Relaxed point defects in NaBaSb (P4/nmm)

Each is one defect in a periodic cell, named by the atoms that it adds and removes. Nearby atoms may have rearranged, and its site needn't be the most stable one. Unless it was free, the lattice is the bulk crystal's, which may come from another functional.

One Sb vacancy (Ba16Na16Sb15, charge +3), loosely relaxed in r2SCAN:
47
Lattice="0 10.0789 -8.4026 10.0789 0 -8.4026 -10.0789 0 -8.4026" pbc="T T T"
Ba -1.423 8.666 -22.318
Ba 1.258 6.359 -19.659
Sb -1.241 3.76 -18.82
Sb -6.319 8.838 -18.819
Sb -1.261 8.815 -18.795
Sb 3.776 8.82 -18.807
Na 1.269 3.969 -16.979
Na -1.256 6.29 -16.815
Na 3.776 6.297 -16.814
Na 1.258 8.71 -16.77
Na -3.788 8.822 -16.816
Na 6.299 8.821 -16.813
Sb -3.646 1.263 -14.773
Sb 1.255 6.165 -14.775
Sb -3.779 6.3 -14.798
Sb 6.297 6.302 -14.76
Sb -8.815 6.435 -14.776
Ba -6.303 3.774 -14.008
Ba -1.259 8.823 -14.007
Ba 3.775 8.825 -13.982
Ba -1.423 3.936 -13.924
Ba 3.94 3.934 -13.917
Ba -6.138 8.661 -13.919
Ba -3.723 1.253 -11.258
Ba 6.242 1.26 -11.26
Ba 1.266 6.246 -11.257
Ba -3.783 6.305 -11.152
Ba 6.3 6.301 -11.149
Ba 1.261 1.256 -10.828
Sb -6.308 3.767 -10.431
Sb -1.256 3.773 -10.401
Sb 3.781 3.78 -10.39
Sb -1.25 8.828 -10.431
Na -6.111 1.266 -8.575
Na 8.629 1.253 -8.575
Na 1.252 8.63 -8.576
Na -1.368 1.256 -8.363
Na 3.886 1.259 -8.367
Na -3.781 3.776 -8.408
Na 6.308 3.775 -8.411
Na 1.26 3.888 -8.364
Na -1.257 6.301 -8.41
Na 3.777 6.307 -8.414
Sb 1.26 1.26 -6.524
Sb -3.917 1.257 -6.372
Ba -1.258 3.773 -5.583
Ba 1.263 1.257 -2.976

One Sb vacancy (Ba16Na16Sb15, charge +1), loosely relaxed in r2SCAN:
47
Lattice="0 10.0789 -8.4026 10.0789 0 -8.4026 -10.0789 0 -8.4026" pbc="T T T"
Ba -1.326 8.754 -22.395
Ba 1.255 6.294 -19.636
Sb -1.255 3.773 -18.84
Sb -6.304 8.825 -18.837
Sb -1.249 8.826 -18.837
Sb 3.77 8.826 -18.826
Na -1.247 1.271 -16.813
Na 1.244 3.763 -16.818
Na -1.243 6.288 -16.825
Na 3.766 6.303 -16.812
Na -8.806 8.835 -16.816
Na -3.786 8.836 -16.825
Na 1.257 8.806 -16.803
Na 6.293 8.832 -16.811
Sb 1.258 6.246 -14.781
Sb -3.78 6.3 -14.836
Sb 6.299 6.298 -14.774
Ba -6.303 3.777 -13.978
Ba 3.844 3.846 -13.993
Ba -1.257 8.82 -13.979
Ba 3.767 8.829 -13.981
Ba -1.335 3.854 -13.935
Ba -6.226 8.748 -13.945
Ba -3.779 1.257 -11.232
Ba 1.258 1.262 -11.219
Ba 6.304 1.266 -11.234
Ba -3.775 6.295 -11.193
Ba 1.261 6.299 -11.231
Ba 6.301 6.296 -11.206
Sb -6.299 3.779 -10.408
Sb -1.251 3.77 -10.423
Sb 3.77 3.768 -10.434
Sb -1.261 8.817 -10.406
Na -6.314 1.25 -8.411
Na -1.272 1.256 -8.402
Na 3.791 1.262 -8.4
Na -3.775 3.765 -8.411
Na 1.263 3.79 -8.403
Na 6.306 3.762 -8.423
Na -1.247 6.294 -8.41
Na 3.763 6.308 -8.421
Sb -3.83 1.259 -6.38
Sb 1.258 1.26 -6.406
Sb 6.348 1.262 -6.379
Sb 1.26 6.351 -6.381
Ba -1.25 3.771 -5.576
Ba 1.259 1.261 -2.852

One interstitial Na atom (Ba16Na17Sb16, charge +1), relaxed in r2SCAN:
49
Lattice="0 10.0789 -8.4026 10.0789 0 -8.4026 -10.0789 0 -8.4026" pbc="T T T"
Ba -1.255 8.81 -22.398
Ba 1.254 6.308 -19.685
Sb 3.774 8.883 -18.992
Sb -1.187 3.796 -18.815
Sb -6.298 8.796 -18.819
Sb -1.331 8.795 -18.817
Na 3.774 6.418 -16.921
Na 1.243 8.836 -16.851
Na 6.315 8.841 -16.855
Na -1.138 1.255 -16.755
Na 1.28 3.803 -16.826
Na -1.257 6.296 -16.838
Na -3.798 8.795 -16.827
Sb 6.318 6.374 -14.863
Sb -3.764 6.229 -14.84
Sb 1.247 6.372 -14.839
Sb 1.33 1.254 -14.693
Ba 3.786 4.071 -14.166
Ba -6.306 8.523 -14.163
Ba -6.296 3.73 -13.991
Ba -1.245 3.786 -14.01
Ba -1.28 8.809 -14.016
Ba 3.78 8.866 -13.989
Na 3.785 1.258 -12.657
Ba -3.828 1.26 -11.274
Ba -3.771 6.315 -11.261
Ba 1.255 6.276 -11.257
Ba 6.31 6.295 -11.277
Ba 0.979 1.248 -11.114
Ba 6.583 1.265 -11.114
Sb 3.789 3.709 -10.587
Sb -6.299 3.8 -10.418
Sb -1.327 3.79 -10.432
Sb -1.19 8.804 -10.432
Na 3.783 1.254 -8.518
Na 1.246 3.755 -8.45
Na 3.786 6.175 -8.517
Na -6.299 1.258 -8.351
Na -1.377 1.261 -8.356
Na -3.79 3.802 -8.427
Na 6.316 3.762 -8.444
Na -1.261 6.295 -8.443
Na 1.275 8.798 -8.426
Sb 1.242 1.263 -6.452
Sb 6.319 1.255 -6.452
Sb 1.241 6.226 -6.461
Sb -3.845 1.264 -6.293
Ba -1.263 3.787 -5.597
Ba 1.319 1.26 -2.871

One interstitial Ba atom (Ba17Na16Sb16, charge +2), relaxed in r2SCAN:
49
Lattice="0 10.0789 -8.4026 10.0789 0 -8.4026 -10.0789 0 -8.4026" pbc="T T T"
Ba -1.272 8.8 -22.405
Ba 1.239 6.283 -19.687
Sb 3.765 8.807 -18.938
Sb -1.17 3.809 -18.81
Sb -6.295 8.8 -18.814
Sb -1.343 8.781 -18.806
Na 3.77 6.407 -16.949
Na 6.321 8.837 -16.851
Na 1.281 3.801 -16.842
Na -1.255 6.292 -16.847
Na -3.794 8.792 -16.841
Na 1.235 8.823 -16.842
Na -1.146 1.247 -16.745
Sb 6.335 6.386 -14.885
Sb 1.253 1.245 -14.755
Sb -3.752 6.212 -14.85
Sb 1.234 6.381 -14.849
Ba 3.791 4.242 -14.229
Ba -6.31 8.364 -14.244
Ba -6.297 3.708 -13.998
Ba -1.251 3.802 -14.024
Ba -1.26 8.793 -14.027
Ba 3.775 8.879 -13.99
Ba 3.779 1.262 -12.645
Ba -3.844 1.262 -11.288
Ba -3.749 6.298 -11.252
Ba 1.244 6.291 -11.258
Ba 6.315 6.306 -11.286
Ba 0.803 1.253 -11.054
Ba 6.76 1.278 -11.059
Sb 3.796 3.783 -10.535
Sb -6.301 3.792 -10.414
Sb -1.347 3.797 -10.435
Sb -1.176 8.792 -10.439
Na 3.781 1.255 -8.52
Na 1.239 3.757 -8.454
Na 3.799 6.18 -8.547
Na -1.261 6.296 -8.454
Na -6.297 1.25 -8.381
Na -3.792 3.806 -8.442
Na 6.327 3.768 -8.444
Na 1.268 8.791 -8.442
Na -1.371 1.264 -8.339
Sb 1.246 1.263 -6.476
Sb 6.316 1.258 -6.474
Sb 1.227 6.21 -6.488
Sb -3.774 1.273 -6.354
Ba -1.252 3.798 -5.601
Ba 1.327 1.255 -2.887

Ba in place of one Na atom (Ba17Na15Sb16, charge +1), loosely relaxed in r2SCAN:
48
Lattice="0 10.0789 -8.4026 10.0789 0 -8.4026 -10.0789 0 -8.4026" pbc="T T T"
Ba -1.28 8.8 -22.374
Ba 1.238 6.318 -19.637
Sb -1.258 3.78 -18.826
Sb -1.262 8.817 -18.825
Sb 3.785 8.805 -18.787
Na -3.771 3.788 -16.805
Na 1.183 3.85 -16.804
Na -6.3 6.305 -16.8
Na -1.26 6.299 -16.803
Na 3.779 6.293 -16.799
Na -3.708 8.747 -16.806
Na 1.251 8.811 -16.808
Na 6.31 8.809 -16.806
Sb -3.781 6.301 -14.788
Sb 1.26 6.3 -14.789
Sb 6.297 6.299 -14.782
Sb 1.182 1.268 -14.703
Ba 3.779 8.828 -14.05
Ba -6.299 3.774 -14.045
Ba -1.277 3.802 -13.982
Ba -1.243 8.801 -13.978
Ba 3.778 3.866 -13.87
Ba -6.303 8.734 -13.864
Ba -3.687 1.259 -11.355
Ba 1.268 1.255 -11.177
Ba 6.294 1.257 -11.176
Ba -3.761 6.319 -11.239
Ba 1.236 6.282 -11.246
Ba 6.324 6.286 -11.239
Sb -6.299 3.862 -10.512
Sb 3.783 8.736 -10.513
Sb -1.263 3.781 -10.428
Sb 3.776 3.793 -10.385
Sb -1.257 8.82 -10.427
Ba -6.3 1.259 -8.4
Na -1.269 1.264 -8.41
Na 3.778 1.26 -8.405
Na 8.826 1.261 -8.409
Na 1.248 3.79 -8.404
Na -3.704 3.855 -8.401
Na -1.258 6.302 -8.4
Na 1.184 8.745 -8.403
Sb 1.246 1.266 -6.427
Sb 6.309 1.256 -6.426
Sb 1.262 6.302 -6.379
Sb -3.706 1.261 -6.299
Ba -1.242 3.801 -5.573
Ba 1.163 1.257 -2.95
